Relaxed structures from a DFT study of SiHCl2 adsorbed on Ni-terminated δ-Ni2Si(100) (axes b < a < c)

They can include metastable forms and reference structures, such as a clean host or a free molecule. Learned potentials proposed many of the starting structures, and made any amorphous part.

A slab (Cl2HNi48Si25), relaxed in rev-vdW-DF2 with the first 32 atoms held:
76
Lattice="10.2355 0 0 -0.551 10.2207 0 0 0 22.5" pbc="T T F"
Ni 0.311 1.679 6
Ni 7.85 4.234 6
Ni 5.154 6.789 6
Ni 2.457 9.344 6
Ni 4.737 0.949 6.646
Ni 2.041 3.504 6.646
Ni 9.58 6.059 6.646
Ni 6.883 8.614 6.646
Si 9.008 0.055 6.872
Si 6.311 2.61 6.872
Si 3.615 5.165 6.872
Si 0.918 7.72 6.872
Si 2.542 1.332 7.232
Si -0.155 3.887 7.232
Si 7.384 6.443 7.232
Si 4.687 8.998 7.232
Ni 8.507 2.226 7.459
Ni 5.81 4.782 7.459
Ni 3.114 7.337 7.459
Ni 0.417 9.892 7.459
Ni 6.777 0.401 8.104
Ni 4.081 2.956 8.104
Ni 1.384 5.511 8.104
Ni 8.923 8.067 8.104
Ni 0.762 2.154 8.508
Ni 8.3 4.709 8.508
Ni 5.604 7.264 8.508
Ni 2.907 9.819 8.508
Ni 9.268 0.329 9.154
Ni 6.571 2.884 9.154
Ni 3.874 5.439 9.154
Ni 1.178 7.994 9.154
Si 5.003 1.217 9.338
Si 2.298 3.779 9.333
Si 9.833 6.335 9.338
Si 7.142 8.889 9.344
Si 8.732 2.465 9.787
Si 6.042 5.019 9.782
Si 3.342 7.58 9.774
Si 0.644 10.13 9.784
Ni 2.777 1.588 9.913
Ni 0.083 4.134 9.922
Ni 7.62 6.692 9.928
Ni 4.924 9.247 9.931
Ni 7.202 0.846 10.543
Ni 9.342 8.517 10.54
Ni 4.516 3.375 10.569
Ni 1.772 5.972 10.573
Ni 0.336 1.702 11.044
Ni 7.885 4.276 11.042
Ni 5.206 6.836 11.037
Ni 2.5 9.387 11.038
Ni 4.732 0.948 11.579
Ni 1.991 3.465 11.589
Ni 9.569 6.038 11.58
Ni 6.872 8.603 11.573
Si 3.609 5.151 11.924
Si 2.55 1.267 12.2
Ni 8.478 2.199 12.233
Si 10.019 3.887 12.229
Ni 5.807 4.757 12.239
Ni 3.092 7.334 12.211
Si 0.845 7.651 12.225
Ni 0.395 9.86 12.236
Si 6.251 2.537 12.293
Si 7.376 6.435 12.261
Si 4.683 8.992 12.26
Si 8.398 10.211 12.281
Ni 6.753 0.36 12.911
Ni 8.888 8.035 12.902
Ni 4.026 2.956 12.964
Ni 1.397 5.43 12.981
Si 2.213 3.58 14.067
H 3.809 3.287 14.52
Cl 2.005 5.448 15.221
Cl 1.123 2.283 15.261

A slab (Cl2HNi48Si25), relaxed in rev-vdW-DF2 with the first 32 atoms held:
76
Lattice="10.2355 0 0 -0.551 10.2207 0 0 0 22.5" pbc="T T F"
Ni 0.311 1.679 6
Ni 7.85 4.234 6
Ni 5.154 6.789 6
Ni 2.457 9.344 6
Ni 4.737 0.949 6.646
Ni 2.041 3.504 6.646
Ni 9.58 6.059 6.646
Ni 6.883 8.614 6.646
Si 9.008 0.055 6.872
Si 6.311 2.61 6.872
Si 3.615 5.165 6.872
Si 0.918 7.72 6.872
Si 2.542 1.332 7.232
Si -0.155 3.887 7.232
Si 7.384 6.443 7.232
Si 4.687 8.998 7.232
Ni 8.507 2.226 7.459
Ni 5.81 4.782 7.459
Ni 3.114 7.337 7.459
Ni 0.417 9.892 7.459
Ni 6.777 0.401 8.104
Ni 4.081 2.956 8.104
Ni 1.384 5.511 8.104
Ni 8.923 8.067 8.104
Ni 0.762 2.154 8.508
Ni 8.3 4.709 8.508
Ni 5.604 7.264 8.508
Ni 2.907 9.819 8.508
Ni 9.268 0.329 9.154
Ni 6.571 2.884 9.154
Ni 3.874 5.439 9.154
Ni 1.178 7.994 9.154
Si 2.31 3.767 9.313
Si 9.822 6.327 9.29
Si 5.003 1.215 9.359
Si 7.126 8.893 9.367
Si 3.358 7.593 9.735
Si 8.735 2.47 9.785
Si 6.035 5.032 9.802
Si 0.645 10.148 9.772
Ni 2.786 1.577 9.932
Ni 0.097 4.144 9.893
Ni 7.601 6.688 9.942
Ni 4.924 9.243 9.973
Ni 7.199 0.847 10.542
Ni 4.527 3.384 10.534
Ni 9.274 8.546 10.544
Ni 1.878 5.954 10.586
Ni 0.359 1.76 11.033
Ni 2.509 9.351 11.031
Ni 7.911 4.273 11.051
Ni 5.059 6.831 11.114
Ni 2.047 3.509 11.541
Ni 9.581 6.02 11.512
Ni 4.712 0.927 11.595
Ni 6.857 8.545 11.619
Si 0.869 7.703 11.815
Ni 8.489 2.186 12.227
Si -0.159 3.852 12.219
Ni 5.822 4.758 12.215
Si 3.582 5.136 12.2
Ni 0.4 9.919 12.168
Si 8.368 10.182 12.243
Si 2.54 1.35 12.268
Si 6.25 2.533 12.284
Si 7.422 6.43 12.289
Si 4.644 8.964 12.32
Ni 2.988 7.355 12.516
Ni 6.735 0.351 12.897
Ni 4.053 2.958 12.893
Ni 1.341 5.43 12.962
Ni 9.021 8.036 12.952
Si 1.812 7.036 14.425
H 1.056 5.516 14.523
Cl -0.026 8.136 14.975
Cl 2.829 7.061 16.226

A slab (Cl2HNi48Si25), relaxed in rev-vdW-DF2 with the first 32 atoms held:
76
Lattice="10.2355 0 0 -0.551 10.2207 0 0 0 22.5" pbc="T T F"
Ni 0.311 1.679 6
Ni 7.85 4.234 6
Ni 5.154 6.789 6
Ni 2.457 9.344 6
Ni 4.737 0.949 6.646
Ni 2.041 3.504 6.646
Ni 9.58 6.059 6.646
Ni 6.883 8.614 6.646
Si 9.008 0.055 6.872
Si 6.311 2.61 6.872
Si 3.615 5.165 6.872
Si 0.918 7.72 6.872
Si 2.542 1.332 7.232
Si -0.155 3.887 7.232
Si 7.384 6.443 7.232
Si 4.687 8.998 7.232
Ni 8.507 2.226 7.459
Ni 5.81 4.782 7.459
Ni 3.114 7.337 7.459
Ni 0.417 9.892 7.459
Ni 6.777 0.401 8.104
Ni 4.081 2.956 8.104
Ni 1.384 5.511 8.104
Ni 8.923 8.067 8.104
Ni 0.762 2.154 8.508
Ni 8.3 4.709 8.508
Ni 5.604 7.264 8.508
Ni 2.907 9.819 8.508
Ni 9.268 0.329 9.154
Ni 6.571 2.884 9.154
Ni 3.874 5.439 9.154
Ni 1.178 7.994 9.154
Si 5 1.216 9.334
Si 2.3 3.777 9.318
Si 9.832 6.336 9.334
Si 7.143 8.888 9.34
Si 8.734 2.465 9.786
Si 6.04 5.02 9.779
Si 3.34 7.579 9.779
Si 0.642 10.131 9.786
Ni 2.775 1.587 9.912
Ni 0.087 4.134 9.912
Ni 7.617 6.693 9.925
Ni 4.925 9.244 9.925
Ni 7.203 0.843 10.54
Ni 9.341 8.515 10.54
Ni 4.518 3.371 10.581
Ni 1.775 5.97 10.581
Ni 7.893 4.278 11.037
Ni 5.2 6.838 11.042
Ni 2.498 9.39 11.037
Ni 0.337 1.706 11.052
Ni 4.715 0.938 11.572
Ni 2.018 3.48 11.562
Ni 9.57 6.036 11.572
Ni 6.872 8.603 11.569
Si 3.612 5.162 11.962
Si 2.532 1.281 12.206
Ni 8.473 2.201 12.236
Si 6.24 2.528 12.231
Si -0.205 3.875 12.206
Ni 5.814 4.751 12.221
Ni 3.083 7.339 12.221
Si 0.84 7.645 12.23
Ni 0.393 9.857 12.236
Si 7.377 6.436 12.257
Si 4.682 8.99 12.257
Si 8.398 10.213 12.289
Ni 6.747 0.361 12.899
Ni 8.884 8.035 12.899
Ni 3.978 2.971 12.982
Ni 1.405 5.41 12.982
Si 2.073 3.538 14.148
H 1.154 2.568 14.797
Cl 3.966 3.147 15.261
Cl 1.582 5.408 15.261

A slab (Cl2HNi48Si25), relaxed in rev-vdW-DF2 with the first 32 atoms held:
76
Lattice="10.2355 0 0 -0.551 10.2207 0 0 0 22.5" pbc="T T F"
Ni 0.311 1.679 6
Ni 7.85 4.234 6
Ni 5.154 6.789 6
Ni 2.457 9.344 6
Ni 4.737 0.949 6.646
Ni 2.041 3.504 6.646
Ni 9.58 6.059 6.646
Ni 6.883 8.614 6.646
Si 9.008 0.055 6.872
Si 6.311 2.61 6.872
Si 3.615 5.165 6.872
Si 0.918 7.72 6.872
Si 2.542 1.332 7.232
Si -0.155 3.887 7.232
Si 7.384 6.443 7.232
Si 4.687 8.998 7.232
Ni 8.507 2.226 7.459
Ni 5.81 4.782 7.459
Ni 3.114 7.337 7.459
Ni 0.417 9.892 7.459
Ni 6.777 0.401 8.104
Ni 4.081 2.956 8.104
Ni 1.384 5.511 8.104
Ni 8.923 8.067 8.104
Ni 0.762 2.154 8.508
Ni 8.3 4.709 8.508
Ni 5.604 7.264 8.508
Ni 2.907 9.819 8.508
Ni 9.268 0.329 9.154
Ni 6.571 2.884 9.154
Ni 3.874 5.439 9.154
Ni 1.178 7.994 9.154
Si 2.304 3.77 9.322
Si 9.831 6.336 9.323
Si 5.002 1.213 9.359
Si 7.132 8.893 9.359
Si 8.736 2.468 9.789
Si 6.049 5.021 9.784
Si 3.35 7.586 9.756
Si 0.643 10.143 9.784
Ni 2.781 1.576 9.933
Ni 0.09 4.145 9.909
Ni 7.614 6.694 9.933
Ni 4.918 9.242 9.961
Ni 7.201 0.848 10.546
Ni 4.526 3.371 10.529
Ni 9.313 8.534 10.529
Ni 1.826 5.978 10.587
Ni 0.353 1.748 11.045
Ni 7.917 4.28 11.045
Ni 5.149 6.814 11.045
Ni 2.482 9.341 11.045
Ni 4.699 0.909 11.595
Ni 2.016 3.503 11.553
Ni 9.581 6.035 11.553
Ni 6.845 8.573 11.595
Si 3.585 5.101 12.084
Si 0.856 7.687 12.084
Ni 8.488 2.206 12.232
Ni 5.816 4.737 12.202
Ni 0.372 9.895 12.202
Si 2.521 1.326 12.265
Si 6.242 2.515 12.279
Si -0.155 3.887 12.251
Si 7.379 6.422 12.265
Si 4.656 8.964 12.316
Si 8.366 10.201 12.279
Ni 3.086 7.308 12.375
Ni 6.734 0.355 12.907
Ni 4.039 2.943 12.878
Ni 8.912 8.024 12.878
Ni 1.371 5.498 12.994
Si 2.559 6.75 14.475
H 1.396 5.524 14.596
Cl 4.075 5.952 15.652
Cl 1.681 8.221 15.652

A slab (Cl2HNi48Si25), relaxed in rev-vdW-DF2 with the first 32 atoms held:
76
Lattice="10.2355 0 0 -0.551 10.2207 0 0 0 22.5" pbc="T T F"
Ni 0.311 1.679 6
Ni 7.85 4.234 6
Ni 5.154 6.789 6
Ni 2.457 9.344 6
Ni 4.737 0.949 6.646
Ni 2.041 3.504 6.646
Ni 9.58 6.059 6.646
Ni 6.883 8.614 6.646
Si 9.008 0.055 6.872
Si 6.311 2.61 6.872
Si 3.615 5.165 6.872
Si 0.918 7.72 6.872
Si 2.542 1.332 7.232
Si -0.155 3.887 7.232
Si 7.384 6.443 7.232
Si 4.687 8.998 7.232
Ni 8.507 2.226 7.459
Ni 5.81 4.782 7.459
Ni 3.114 7.337 7.459
Ni 0.417 9.892 7.459
Ni 6.777 0.401 8.104
Ni 4.081 2.956 8.104
Ni 1.384 5.511 8.104
Ni 8.923 8.067 8.104
Ni 0.762 2.154 8.508
Ni 8.3 4.709 8.508
Ni 5.604 7.264 8.508
Ni 2.907 9.819 8.508
Ni 9.268 0.329 9.154
Ni 6.571 2.884 9.154
Ni 3.874 5.439 9.154
Ni 1.178 7.994 9.154
Si 4.997 1.224 9.346
Si 2.309 3.77 9.349
Si 9.832 6.321 9.262
Si 7.133 8.899 9.345
Si 8.735 2.459 9.792
Si 6.034 5.021 9.793
Si 3.356 7.574 9.778
Si 0.64 10.145 9.78
Ni 2.78 1.584 9.936
Ni 0.083 4.125 9.904
Ni 7.615 6.698 9.883
Ni 4.925 9.25 9.934
Ni 7.196 0.85 10.546
Ni 4.508 3.4 10.546
Ni 1.833 5.912 10.566
Ni 9.291 8.547 10.58
Ni 2.502 9.395 11.029
Ni 0.356 1.715 11.057
Ni 7.877 4.256 11.06
Ni 5.193 6.838 11.056
Ni 9.553 6.027 11.471
Ni 4.726 0.937 11.578
Ni 2.012 3.502 11.594
Ni 6.888 8.586 11.594
Si 0.901 7.711 11.807
Ni 8.492 2.188 12.237
Si -0.177 3.88 12.226
Ni 5.775 4.763 12.238
Si 7.379 6.413 12.175
Ni 3.099 7.321 12.243
Si 2.537 1.326 12.263
Si 6.254 2.548 12.281
Si 3.534 5.096 12.292
Si 4.681 8.992 12.259
Ni 0.404 9.88 12.263
Si 8.397 10.186 12.3
Ni 6.745 0.369 12.907
Ni 4.052 2.92 12.909
Ni 1.297 5.537 12.972
Ni 8.991 7.963 12.99
Si 0.647 7.282 14.206
H 0.986 5.662 14.535
Cl 8.954 7.362 15.244
Cl 1.86 8.346 15.499
